Relaxed structures: amorphous Ge39Se38Te23

A learned potential made each cell by melting and quenching, and DFT then relaxed it at 0 K.

A cell of the glass, with its volume free (Ge39Se38Te23), relaxed in r2SCAN+rVV10:
100
Lattice="14.4329 0 0 0 14.4329 0 0 0 14.4329" pbc="T T T"
Te 9.296 0.681 0.174
Te 11.346 4.768 0.344
Ge 0.771 1.64 0.75
Ge 4.77 6.301 0.814
Te 5.13 8.915 0.89
Ge 7.069 3.438 1.199
Te 2.333 9.081 1.2
Te 2.584 13.452 1.191
Te 0.716 5.001 1.3
Se 12.98 8.398 1.29
Te 7.051 12.149 1.473
Se 13.114 0.585 1.601
Ge 5.171 1.958 1.609
Ge 12.913 6.079 1.975
Ge 2.627 6.618 2.083
Se 6.544 5.518 2.243
Te 9.098 2.311 2.369
Te 3.23 3.236 2.526
Se 9.543 9.489 2.943
Se 12.708 11.669 2.869
Te 6.058 0.382 3.547
Ge 8.559 11.619 3.513
Se 9.578 5.984 3.65
Ge 12.069 9.369 3.562
Ge 3.623 13.804 3.591
Te 1.097 11.449 4.092
Se 9.763 13.616 4.105
Ge 11.855 5.611 4.236
Ge 2.973 6.188 4.56
Se 2.09 0.879 4.708
Se 11.971 3.244 4.76
Te 6.221 7.936 4.81
Te 3.778 11.582 4.843
Ge 11.758 12.603 4.825
Ge 9.049 7.959 5.034
Se 1.259 4.576 5.26
Se 7.206 11.237 5.448
Ge 5.115 2.137 5.528
Se 1.843 8.125 5.598
Ge 5.187 5.518 5.662
Ge 0.848 13.533 5.726
Se 13.019 14.364 5.765
Se 7.639 2.546 5.992
Te 12.451 6.953 6.406
Te 11.335 10.608 6.494
Ge 0.53 6.404 6.557
Se 5.302 0.033 6.988
Ge 11.197 3.414 7.018
Ge 8.812 10.828 7.181
Ge 7.392 4.669 7.27
Ge 5.943 8.477 7.386
Se 9.781 5.19 7.602
Se 10.279 1.277 7.733
Se 4.625 10.362 7.905
Se 4.658 6.545 8.001
Se 3.241 3.046 8.121
Ge 7.46 1.292 8.211
Se 13.28 3.522 8.196
Te 1.644 13.25 8.26
Ge 3.516 0.637 8.405
Se 8.246 12.714 8.483
Ge 2.648 8.357 8.551
Te 8.287 8.64 8.551
Se 1.165 6.102 8.947
Se 0.132 9.745 9.532
Se 6.966 3.547 9.638
Ge 10.849 1.328 10.077
Ge 4.671 3.073 10.066
Se 11.922 6.824 10.091
Se 12.954 0.166 10.199
Ge 12.482 4.5 10.212
Ge 14.196 7.577 10.346
Te 11.437 10.941 10.289
Ge 0.592 1.784 10.518
Ge 4.773 10.214 10.517
Se 4.323 0.771 10.646
Ge 9.259 12.288 10.605
Se 3.346 8.19 11
Se 10.543 3.452 11.073
Se 3.13 11.943 11.124
Se 9.242 0.166 11.344
Se 14.267 3.954 11.714
Se 3.84 4.59 11.703
Ge 1.651 10.061 11.726
Te 7.225 11.336 11.929
Te 7.107 7.373 11.982
Ge 13.167 14.074 12.644
Se 0.992 0.555 12.713
Se 0.161 7.409 12.656
Ge 11.928 10.253 12.83
Ge 5.687 5.389 13.042
Te 14.099 11.707 13.224
Se 7.305 3.62 13.28
Ge 12.143 7.673 13.302
Ge 13.318 3.209 13.979
Ge 11.847 1.2 14.095
Te 4.624 0.234 14.171
Ge 8.406 10.707 14.16
Se 10.581 11.639 14.277
Te 8.394 8.042 14.354

A cell of the glass, with its volume free (Ge39Se38Te23), relaxed in r2SCAN+rVV10:
100
Lattice="14.5159 0 0 0 14.5159 0 0 0 14.5159" pbc="T T T"
Ge 1.038 7.046 0.262
Te 8.475 10.728 0.267
Te 3.616 6.497 0.71
Te 9.506 2.509 0.792
Te 7.281 5.798 1.037
Se 4.739 10.143 1.022
Ge 11.681 7.036 1.195
Se 1.409 10.975 1.326
Ge 6.803 2.276 1.408
Ge 10.978 12.843 1.437
Ge 3.182 4.007 1.562
Se 11.834 10.536 1.619
Se 0.867 3.51 1.831
Ge 6.834 9.969 2.037
Ge 9.615 4.925 2.175
Te 14.163 7.731 2.29
Se 13.3 13.682 2.389
Te 6.902 14.187 2.435
Ge 13.847 11.361 2.513
Ge 7.184 7.644 2.813
Se 4.629 3.854 3.433
Se 12.342 2.069 3.46
Se 9.445 7.86 3.757
Se 3.062 0.271 3.866
Te 9.344 13.014 4.033
Ge 7.357 11.216 4.14
Te 8.402 3.682 4.33
Te 1.261 5.696 4.371
Ge 5.311 14.243 4.514
Ge 12.172 14.445 4.727
Se 2.12 9.808 4.885
Ge 14.372 10.663 4.873
Se 11.037 11.115 4.853
Ge 3.555 2.33 5.006
Ge 10.914 3.055 5.025
Se 11.682 5.293 5.117
Te 6.014 7.529 5.177
Ge 8.095 9.166 5.381
Se 5.466 12.023 5.388
Te 13.068 8.505 5.569
Ge 9.348 5.979 5.683
Ge 1.091 7.877 5.819
Ge 2.297 4.147 6.193
Se 14.227 14.436 6.178
Te 5.584 1.504 6.435
Se 10.798 1.612 6.849
Ge 14.102 12.191 6.827
Ge 10.504 10.971 7.134
Se 9.419 8.795 7.348
Te 4.349 5.092 7.491
Se 8.67 12.404 7.669
Te 0.47 3.478 7.984
Te 13.62 5.909 7.979
Te 3.054 13.48 8.066
Se 12.415 11.452 8.442
Se 1.36 11.615 8.362
Te 1.21 7.639 8.507
Te 5.396 9.682 8.48
Te 10.234 3.813 8.583
Se 7.2 5.98 9.241
Ge 7.533 10.976 9.187
Ge 2.552 5.275 9.478
Se 10.233 0.106 10.047
Ge 9.435 5.882 10.141
Ge 6.029 7.808 10.206
Se 10.611 8.034 10.188
Te 3.706 2.327 10.343
Te 12.343 3.336 10.286
Ge 2.456 0.028 10.376
Se 0.084 0.181 10.365
Se 6.697 12.717 10.603
Ge 8.914 9.628 10.768
Se 3.914 7.061 11.062
Ge 8.865 13.246 11.414
Te 6.874 2.593 11.591
Ge 10.98 1.64 11.697
Se 10.221 11.295 11.777
Se 7.24 8.565 12.136
Se 2.942 11.04 12.289
Se 0.777 3.677 12.376
Ge 12.005 6.335 12.358
Ge 3.076 13.422 12.513
Ge 3.186 3.67 12.559
Se 9.473 5.47 12.578
Se 13.558 11.575 12.572
Ge 14.179 13.89 12.565
Ge 9.204 3.041 12.72
Ge 4.92 5.537 12.815
Se 0.78 8.304 12.794
Ge 5.965 11.001 13.511
Se 8.723 14.214 13.548
Se 11.5 8.298 13.649
Ge 0.949 10.59 13.555
Te 12.379 0.812 13.725
Ge 6.675 0.999 13.67
Se 5.042 13.662 13.86
Se 1.478 14.322 13.996
Ge 0.212 4.767 14.397
Se 3.877 2.385 14.496
Se 12.372 4.754 14.505

A cell of the glass, with its volume free (Ge39Se38Te23), relaxed in r2SCAN+rVV10:
100
Lattice="14.4786 0 0 0 14.4786 0 0 0 14.4786" pbc="T T T"
Ge 8.817 7.585 0.168
Ge 7.904 2.274 0.406
Se 5.756 10.606 0.481
Ge 6.361 0.339 0.729
Ge 5.788 5.587 0.675
Ge 2.986 7.975 0.807
Te 0.201 0.947 0.903
Ge 3.752 0.437 1.007
Ge 1.18 6.273 1.043
Te 10.333 1.617 1.121
Ge 7.943 10.594 1.751
Te 11.219 12.23 1.994
Te 7.325 4.129 2.146
Se 4.812 7.214 2.09
Se 2.304 9.851 2.145
Se 2.09 4.393 2.246
Se 14.081 7.67 2.234
Se 8.234 8.12 2.341
Ge 4.424 10.988 2.356
Ge 9.595 14.193 2.668
Se 12.727 4.016 2.822
Se 7.244 13.872 2.76
Se 3.885 13.265 2.884
Ge 0.402 3.938 3.84
Ge 12.967 6.192 3.753
Se 10.974 7.404 3.981
Te 5.945 9.814 4.213
Te 1.146 12.645 4.346
Ge 11.244 12.178 4.575
Se 0.79 1.716 4.655
Se 4.787 1.712 4.693
Se 10.13 14.216 5.029
Te 5.665 5.699 5.055
Se 0.103 5.725 5.44
Se 9.789 10.501 5.446
Ge 13.487 11.93 5.608
Se 8.367 2.585 5.674
Ge 11.416 8.841 5.831
Ge 2.791 2.192 5.852
Ge 6.166 3.272 5.952
Te 7.947 6.769 6.017
Se 13.673 9.563 5.984
Se 11.234 4.385 6.408
Se 5.01 12.962 6.36
Ge 5.195 10.602 6.568
Ge 12.197 2.03 6.748
Se 2.81 4.417 6.653
Te 2.745 9.701 6.826
Ge 2.34 12.509 6.882
Ge 9.246 3.771 7.766
Te 13.741 13.303 7.846
Se 2.822 1.081 8.048
Ge 12.771 5.469 8.144
Ge 6.836 7.637 8.235
Te 10.884 7.809 8.151
Se 6.779 10.068 8.277
Se 5.996 3.148 8.42
Te 14.198 2.869 8.491
Ge 5.282 14.252 8.591
Ge 3.595 3.355 8.653
Se 4.727 6.675 8.659
Se 10.616 1.643 8.777
Se 10.259 11.726 8.759
Ge 12.935 9.094 9.354
Ge 12.597 11.57 9.403
Te 0.602 7.472 9.612
Ge 2.794 9.193 9.551
Se 7.927 14.002 9.859
Se 4.352 12.398 9.987
Ge 12.207 2.852 10.135
Te 8.185 6.611 10.175
Ge 5.974 5.173 10.268
Se 11.623 5.099 10.396
Te 1.139 11.041 10.557
Te 2.366 4.494 10.656
Ge 9.166 12.15 10.817
Te 0.917 0.354 11.249
Se 4.767 1.42 11.506
Ge 3.418 13.931 11.497
Se 11.854 9.075 11.581
Te 7.785 10.081 11.687
Ge 7.03 0.596 11.802
Ge 12.382 11.432 11.88
Ge 4.27 5.91 12.032
Ge 0.604 8.903 12.157
Te 8.212 2.863 12.334
Te 12.536 1.704 12.438
Se 10.6 12.854 12.574
Te 3.37 8.591 12.771
Ge 0.501 2.623 13.17
Se 7.03 6.629 13.378
Se 7.051 13.37 13.408
Te 14.197 5.655 13.464
Ge 0.808 13.668 13.633
Se 3.193 12.998 13.769
Se 9.202 9.883 13.856
Te 14.025 11.389 13.95
Se 4.1 4.428 13.966
Ge 12.543 7.706 14.311
Se 10.667 6.126 14.393

A cell of the glass, with its volume free (Ge39Se38Te23), relaxed in r2SCAN+rVV10:
100
Lattice="14.4226 0 0 0 14.4226 0 0 0 14.4226" pbc="T T T"
Ge 1.746 10.65 0.269
Te 14.166 2.252 0.527
Ge 11.758 4.118 0.648
Ge 2.176 0.83 0.911
Se 1.528 5.866 0.852
Te 8.513 9.26 0.923
Te 11.797 12.093 0.941
Ge 7.767 0.339 1.016
Se 5.207 11.475 0.952
Te 5.122 14.042 1.368
Se 12.745 8.302 1.526
Ge 5.943 8.641 1.585
Ge 13.845 10.553 1.644
Se 5.69 6.017 2.028
Ge 8.318 3.777 2.07
Te 3.595 2.717 2.416
Te 10.427 2.058 2.476
Se 2.754 8.704 2.467
Ge 12.853 0.246 2.799
Ge 0.404 3.718 2.816
Te 1.111 13.477 2.761
Se 12.669 5.072 2.946
Se 8.259 13.234 3.081
Ge 10.464 12.207 3.204
Te 9.456 5.771 3.639
Ge 14.032 7.142 3.553
Ge 4.05 7.011 3.785
Se 10.295 9.939 3.963
Ge 7.04 6.362 4.055
Se 6.078 8.587 4.21
Se 6.933 2.064 4.306
Te 13.997 10.535 4.317
Ge 2.063 9.791 4.448
Ge 9.178 0.767 4.581
Se 13.762 1.939 4.59
Se 3.77 11.497 4.674
Se 11.766 13.427 4.737
Ge 1.261 0.547 4.831
Te 3.425 1.965 5.071
Te 2.085 5.599 5.725
Te 12.247 7.565 5.722
Se 6.097 5.374 6.071
Ge 7.319 3.352 6.193
Ge 9.488 10.318 6.177
Se 7.565 11.669 6.179
Te 2.412 8.27 6.566
Se 9.673 3.45 6.656
Ge 3.198 12.502 6.735
Se 0.99 13.428 6.694
Se 8.661 8.257 6.967
Te 12.324 5.213 7.179
Ge 6.582 9.644 7.313
Se 4.908 14.033 7.402
Ge 13.431 9.459 7.529
Ge 0.416 4.948 7.644
Se 0.856 2.587 7.815
Te 11.263 11.237 7.896
Ge 12.973 1.524 8.155
Se 6.779 2.345 8.417
Se 3.417 10.983 8.574
Ge 9.105 2.753 8.855
Se 4.647 7.237 8.923
Se 3.814 3.458 9.216
Ge 5.102 12.535 9.288
Se 9.829 0.613 9.513
Se 12.575 8.053 9.591
Ge 10.225 9.204 9.61
Te 7.436 11.298 9.604
Ge 13.847 13.89 9.734
Se 0.884 6.046 9.762
Te 0.225 11.344 9.805
Ge 3.188 5.633 9.895
Se 1.882 0.198 9.975
Se 12.869 2.81 10.272
Ge 6.097 4.18 10.261
Se 9.513 4.583 10.316
Ge 1.601 2.671 10.52
Ge 11.373 1.262 11.211
Ge 5.061 7.708 11.223
Ge 13.061 9.786 11.204
Se 5.11 13.362 11.523
Se 7.33 7.911 11.769
Se 12.589 13.768 11.778
Se 4.238 9.821 11.867
Ge 6.625 10.252 11.949
Ge 2.911 14.163 12.105
Se 3.879 5.861 12.174
Te 10.777 10.119 12.212
Te 6.606 2.501 12.331
Ge 8.921 3.606 12.462
Te 0.727 8.896 12.716
Te 3.297 2.153 12.948
Se 12.955 5.574 13.092
Se 10.479 1.926 13.268
Ge 0.868 4.232 13.376
Te 1.035 12.964 13.503
Se 8.455 13.159 13.698
Ge 7.272 11.2 14.189
Te 9.251 5.399 14.31
Ge 14.162 7.11 14.384

A cell of the glass, with its volume free (Ge39Se38Te23), relaxed in r2SCAN+rVV10:
100
Lattice="14.5181 0 0 0 14.5181 0 0 0 14.5181" pbc="T T T"
Se 12.059 14.339 0.087
Ge 3.473 14.491 0.076
Ge 0.514 8.989 0.265
Se 9.813 5.913 0.49
Se 2.593 6.792 0.783
Ge 9.637 0.17 0.925
Ge 12.188 11.886 0.903
Ge 5.815 2.224 1.024
Se 0.218 3.554 1.053
Ge 12.535 5.123 1.139
Se 6.287 7.384 1.113
Se 3.221 10.788 1.319
Ge 8.414 11.016 1.304
Se 11.199 2.816 1.421
Se 1.507 14.496 1.406
Ge 9.01 3.872 1.473
Ge 2.662 4.361 1.596
Ge 1.279 12.124 1.586
Te 5.625 14.171 1.55
Ge 8.526 7.359 1.884
Se 9.877 9.268 2.108
Se 9.733 12.676 2.488
Ge 13.234 9.709 2.968
Te 5.522 3.567 3.24
Te 6.385 11.024 3.255
Ge 14.497 3.71 3.417
Se 4.25 7.806 3.461
Se 0.22 11.638 3.625
Se 0.076 7.606 3.66
Ge 8.057 4.164 3.797
Ge 3.589 10.216 3.77
Ge 11.442 2.778 3.955
Te 12.397 5.381 3.999
Ge 7.635 13.463 3.989
Se 2.019 4.581 4.053
Se 8.33 6.563 4.075
Se 13.572 1.738 4.33
Se 9.85 1.189 4.755
Te 3.017 13.422 4.968
Ge 7.942 9.934 5.311
Se 12.384 9.96 5.403
Te 5.399 0.02 5.789
Ge 4.383 7.449 5.754
Ge 14.211 8.525 5.824
Ge 8.283 2.736 6.018
Se 8.636 12.262 6.031
Se 5.982 5.704 6.525
Se 1.765 9.375 6.614
Ge 2.184 6.883 6.73
Te 10.151 8.235 6.872
Te 5.611 9.57 6.897
Se 2.951 3.175 7.039
Se 14.375 13.831 7.154
Te 10.22 4.124 7.363
Se 13.794 6.766 7.406
Ge 2.201 13.775 7.388
Ge 6.691 12.883 7.587
Se 7.76 0.633 8.054
Ge 4.477 4.637 8.106
Ge 3.468 1.224 8.255
Se 11.166 0.12 8.483
Ge 12.039 7.847 8.634
Ge 5.941 7.486 8.741
Se 8.615 7.297 8.757
Se 3.284 6.526 8.989
Ge 13.458 0.215 9.171
Ge 5.785 1.396 9.155
Ge 11.081 2.453 9.152
Te 2.971 12.011 9.177
Te 13.678 2.805 9.348
Te 9.792 11.188 9.622
Se 5.958 3.726 9.729
Te 12.482 10.131 9.853
Te 0.664 8.542 10.133
Se 11.891 6.029 10.276
Ge 8.392 9.162 10.334
Se 2.328 1.339 10.427
Te 5.892 10.135 10.364
Ge 3.55 13.881 10.918
Se 5.859 14.447 11.021
Ge 9.491 14.33 11.117
Te 14.009 13.35 11.312
Te 9.968 2.463 11.506
Ge 13.827 6.727 11.511
Te 1.097 4.831 11.877
Se 5.025 6.112 12.158
Te 8.876 7.65 12.403
Te 2.112 9.097 12.435
Ge 11.581 13.466 12.354
Se 3.096 12.786 12.948
Ge 2.783 6.54 12.983
Te 5.514 10.112 13.111
Se 11.203 11.141 13.19
Ge 8.64 11.311 13.185
Ge 6.434 7.699 13.294
Se 8.373 13.776 13.418
Te 12.868 7.815 13.649
Te 3.949 2.356 13.685
Se 7.694 2.919 14.25
Se 14.443 11.508 14.221

A cell of the glass, with its volume free (Ge39Se38Te23), relaxed in r2SCAN+rVV10:
100
Lattice="14.4712 0 0 0 14.4712 0 0 0 14.4712" pbc="T T T"
Se 10.686 10.019 0.021
Se 8.289 13.107 0.05
Te 1.002 0.948 0.543
Se 9.12 5.962 0.536
Se 3.246 12.145 0.925
Ge 8.68 10.925 0.968
Ge 2.986 9.507 1.21
Te 6.699 9.324 1.45
Te 13.61 11.897 1.553
Te 12.172 1.292 1.669
Ge 7.056 2.189 1.708
Se 5.8 4.338 1.673
Te 14.419 5.276 2.078
Ge 8.541 13.72 2.333
Ge 11.883 3.996 2.383
Ge 1.621 0.956 3.03
Se 9.474 11.66 3.133
Ge 10.131 0.925 3.181
Ge 13.221 8.123 3.195
Se 3.192 2.795 3.322
Te 3.822 6.664 3.286
Se 10.816 7.151 3.321
Te 8.883 3.176 3.37
Te 6.197 14.394 3.351
Ge 1.917 4.949 3.703
Ge 7.98 9.255 3.848
Te 2.004 9.574 3.762
Ge 0.071 11.336 3.905
Se 2.861 13.586 3.883
Se 12.446 10.425 4.617
Se 14.388 1.038 4.673
Se 12.059 3.676 4.858
Se 6.961 7.011 4.875
Ge 11.537 5.951 5.202
Ge 0.851 13.355 5.222
Se 10.86 14.244 5.217
Te 6.012 10.6 5.381
Te 5.671 3.761 5.633
Ge 6.652 13.198 5.648
Te 13.851 7.059 5.681
Ge 3.151 2.525 5.906
Ge 4.565 6.338 5.869
Se 1.777 4.617 6.045
Ge 9.01 13.322 6.445
Ge 12.859 9.358 6.87
Ge 7.909 7.45 7.039
Se 0.813 10.012 7.008
Se 9.682 11.051 6.996
Ge 10.022 6.133 7.167
Ge 7.622 9.935 7.38
Se 5.306 14.179 7.385
Se 9.298 3.901 7.524
Se 1.609 13.665 7.472
Ge 6.955 4.181 7.902
Te 4.035 9.822 8.135
Se 12.589 12.344 8.253
Se 9.103 0.227 8.419
Ge 0.458 11.843 8.457
Te 12.219 1.792 8.729
Se 6.492 6.398 8.662
Te 0.344 2.667 8.914
Se 11.393 7.116 8.898
Ge 6.832 0.522 9.03
Te 0.913 7.374 9.109
Te 6.318 10.677 9.501
Se 6.386 2.768 9.728
Ge 2.518 9.152 10.145
Se 3.178 0.329 10.206
Se 3.097 4.358 10.604
Ge 11.744 5.523 10.612
Ge 12.093 12.035 10.553
Ge 13.836 4.24 10.757
Te 1.259 11.344 10.882
Se 9.752 12.072 11.014
Ge 1.184 5.861 11.16
Se 6.81 14.008 11.223
Ge 12.2 1.124 11.26
Se 9.641 4.572 11.346
Se 12.57 9.852 11.342
Ge 1.972 2.014 11.52
Te 8.382 8.406 11.558
Se 13.446 13.63 11.764
Se 3.841 8.227 11.885
Se 10.031 0.979 12.049
Ge 4.609 14.378 12.021
Ge 10.308 10.04 12.136
Se 6.204 5.814 12.481
Se 13.325 2.792 12.59
Ge 4.279 4.412 12.729
Ge 9.72 6.54 12.798
Te 12.296 6.838 12.849
Ge 1.979 7.218 13.08
Te 4.571 12.007 13.16
Ge 10.352 2.935 13.517
Te 4.097 1.917 13.689
Se 7.801 2.53 13.689
Ge 7.217 4.755 14.337
Ge 1.019 12.737 14.297
Se 2.809 5.356 14.356
Te 0.622 9.053 14.391
